Relaxed surfaces of SiCr2V2B6 (Cmmm)

Miller indices refer to the conventional cell with roughly a = 3.0 Å, b = 20.7 Å, c = 3.0 Å. A slab's termination, or an adsorbate's site, needn't be the most stable one. Unless it was free, the lattice is the bulk crystal's, which may come from another functional.

A (010) slab (24 B, 8 Cr, 4 Si and 8 V atoms), relaxed in r2SCAN:
44
Lattice="4.1794 0 0 0.0068 4.1794 0 0 0 35.2353" pbc="T T F"
Si 0 0 7.373
Cr 2.09 0 8.745
Cr 0.003 2.09 8.745
B 2.093 2.09 9.279
B 0 0 9.41
B 3.12 1.061 10.269
B 1.066 3.118 10.269
V 1.051 1.05 11.144
V 3.135 3.13 11.144
B 3.133 1.048 12.011
B 1.053 3.132 12.011
B 0 0 12.881
B 2.093 2.09 12.886
V 2.09 0 13.761
V 0.003 2.09 13.761
B 0 0 14.621
B 2.093 2.09 14.623
B 3.136 1.045 15.526
B 1.05 3.135 15.526
Cr 1.046 1.045 16.181
Cr 3.14 3.135 16.181
Si 3.136 1.045 17.618
Si 1.05 3.134 17.618
Cr 1.046 1.045 19.054
Cr 3.14 3.135 19.054
B 3.136 1.045 19.709
B 1.05 3.135 19.709
B 0 0 20.614
B 2.093 2.09 20.612
V 2.09 0 21.475
V 0.003 2.09 21.475
B 2.093 2.09 22.349
B 0 0 22.354
B 3.133 1.048 23.224
B 1.053 3.132 23.224
V 1.051 1.05 24.091
V 3.135 3.13 24.091
B 3.12 1.061 24.966
B 1.066 3.118 24.966
B 0 0 25.826
B 2.093 2.09 25.956
Cr 2.09 0 26.491
Cr 0.003 2.09 26.491
Si 0 0 27.863

A (010) slab (12 B, 4 Cr, 2 Si and 4 V atoms), relaxed in r2SCAN with the first 11 atoms held:
22
Lattice="2.9529 0 0 0 2.9577 0 0 0 33.8008" pbc="T T F"
B 1.476 0 12.015
B 0 0 12.883
V 1.476 1.479 13.757
B 0 0 14.621
B 1.476 0 15.527
Cr 0 1.479 16.183
Si 1.476 0 17.618
Cr 0 1.479 19.052
B 1.476 0 19.709
B 0 0 20.614
V 1.476 1.479 21.479
Si 0 0 7.147
Cr 1.476 1.479 8.756
B 0 0 9.339
B 1.476 0 10.279
V 0 1.479 11.146
B 0 0 22.353
B 1.476 0 23.228
V 0 1.479 24.081
B 1.476 0 24.981
B 0 0 26.032
Cr 1.476 1.479 26.376

A (131) slab (36 B, 12 Cr, 6 Si and 12 V atoms), relaxed in r2SCAN:
66
Lattice="4.1794 0 0 -1.0499 10.8024 0 0 0 25.7724" pbc="T T F"
B 3.186 8.842 7.359
B 2.096 6.004 7.508
Cr 0.982 9.521 7.708
Si 4.117 0.011 7.846
B 1.041 3.156 7.759
V -0.052 6.852 7.84
B 2.05 7.666 7.767
B 0.99 4.838 7.969
V 3.07 4.034 8.073
B -0.064 2.038 8.342
Cr 2.018 1.338 8.387
B 1.059 8.171 9.265
B 0.011 5.351 9.449
Cr 3.121 8.797 9.552
B 3.133 2.572 9.726
V 2.091 6.19 9.759
V 1.035 3.403 10.011
B 0.003 7.006 10.008
Si 1.032 10.173 9.973
B 3.13 4.236 10.236
Cr -0.012 0.798 10.339
B 2.077 1.41 10.477
B 3.139 7.563 11.287
B 2.094 4.752 11.502
Cr 1.041 8.195 11.491
B 1.049 1.974 11.757
V -0.007 5.584 11.766
Si 3.135 9.588 11.888
V 3.134 2.791 12.011
B 2.087 6.403 12.01
Cr 2.095 0.186 12.307
B 1.05 3.626 12.255
B 0.003 0.8 12.486
B 1.054 6.97 13.287
B 0.007 4.145 13.517
Cr 3.141 7.585 13.465
B 3.149 1.368 13.763
V 2.102 4.98 13.761
Si 1.051 8.985 13.885
V 1.063 2.186 14.006
B 0.008 5.797 14.015
B 3.142 3.018 14.27
Cr 3.145 10.378 14.282
B 2.097 0.208 14.485
B 3.159 6.361 15.295
Cr 1.069 6.973 15.433
B 2.106 3.535 15.537
B 1.054 0.764 15.764
V 0.022 4.367 15.762
Si 3.154 8.4 15.799
V 3.145 1.58 16.013
B 2.103 5.199 16.046
Cr 1.065 9.776 16.221
B 1.046 2.419 16.323
B 3.127 10.402 16.507
B 1.121 5.733 17.431
Cr 3.218 6.433 17.385
V 2.166 3.736 17.7
B 0.066 2.933 17.804
V 1.108 0.919 17.933
Si 1.119 7.76 17.926
B 3.186 0.105 18.006
B 0.015 4.615 18.013
Cr 3.204 9.053 18.065
B 3.14 1.766 18.264
B 1 9.731 18.413

A (081) slab (36 B, 12 Cr, 6 Si and 12 V atoms), relaxed in r2SCAN:
66
Lattice="2.9529 0 0 -1.4764 15.7109 0 0 0 25.0338" pbc="T T F"
B 1.476 8.259 7.335
B 0 12.214 7.323
B 0 4.349 7.364
Si 1.476 0.154 7.637
B 1.476 3.699 7.634
Cr 0 2.191 7.728
V 1.476 5.941 7.736
B 0 7.613 7.727
V 0 9.876 7.72
B 1.476 11.546 7.704
Cr 1.476 13.71 7.816
B 0 6.554 9.247
B 1.476 10.493 9.236
B 0 14.459 9.225
Cr 0 4.427 9.529
Si 1.476 2.409 9.586
V 1.476 8.223 9.595
V 0 12.156 9.599
Cr 0 0.274 9.748
B 0 9.904 9.903
B 1.476 13.846 9.902
B 1.476 5.952 9.959
B 1.476 0.99 11.172
B 0 8.769 11.21
B 1.476 12.71 11.213
Cr 0 6.639 11.431
Si 1.476 4.578 11.538
V 1.476 10.438 11.548
V 0 14.41 11.535
Cr 0 2.507 11.689
B 0 0.381 11.871
B 1.476 8.172 11.896
B 0 12.141 11.863
B 1.476 3.205 13.138
B 0 10.997 13.163
B 1.476 14.947 13.171
Cr 0 8.87 13.345
V 1.476 0.939 13.486
Si 1.476 6.799 13.495
V 1.476 12.678 13.499
Cr 0 4.739 13.603
B 0 2.608 13.824
B 0 14.378 13.821
B 1.476 10.387 13.862
B 0 1.473 15.131
B 1.476 5.425 15.075
B 0 13.242 15.131
Cr 0 11.104 15.286
V 1.476 3.154 15.439
Si 1.476 8.968 15.447
V 1.476 14.932 15.435
Cr 0 6.95 15.505
B 1.476 0.884 15.798
B 0 4.823 15.787
B 1.476 12.629 15.809
Cr 0 13.378 17.217
V 0 1.501 17.314
B 0 3.764 17.307
V 1.476 5.436 17.298
Cr 0 9.186 17.306
B 0 15.542 17.33
B 1.476 7.678 17.4
Si 1.476 11.223 17.397
B 1.476 3.118 17.698
B 0 7.028 17.67
B 1.476 14.874 17.711
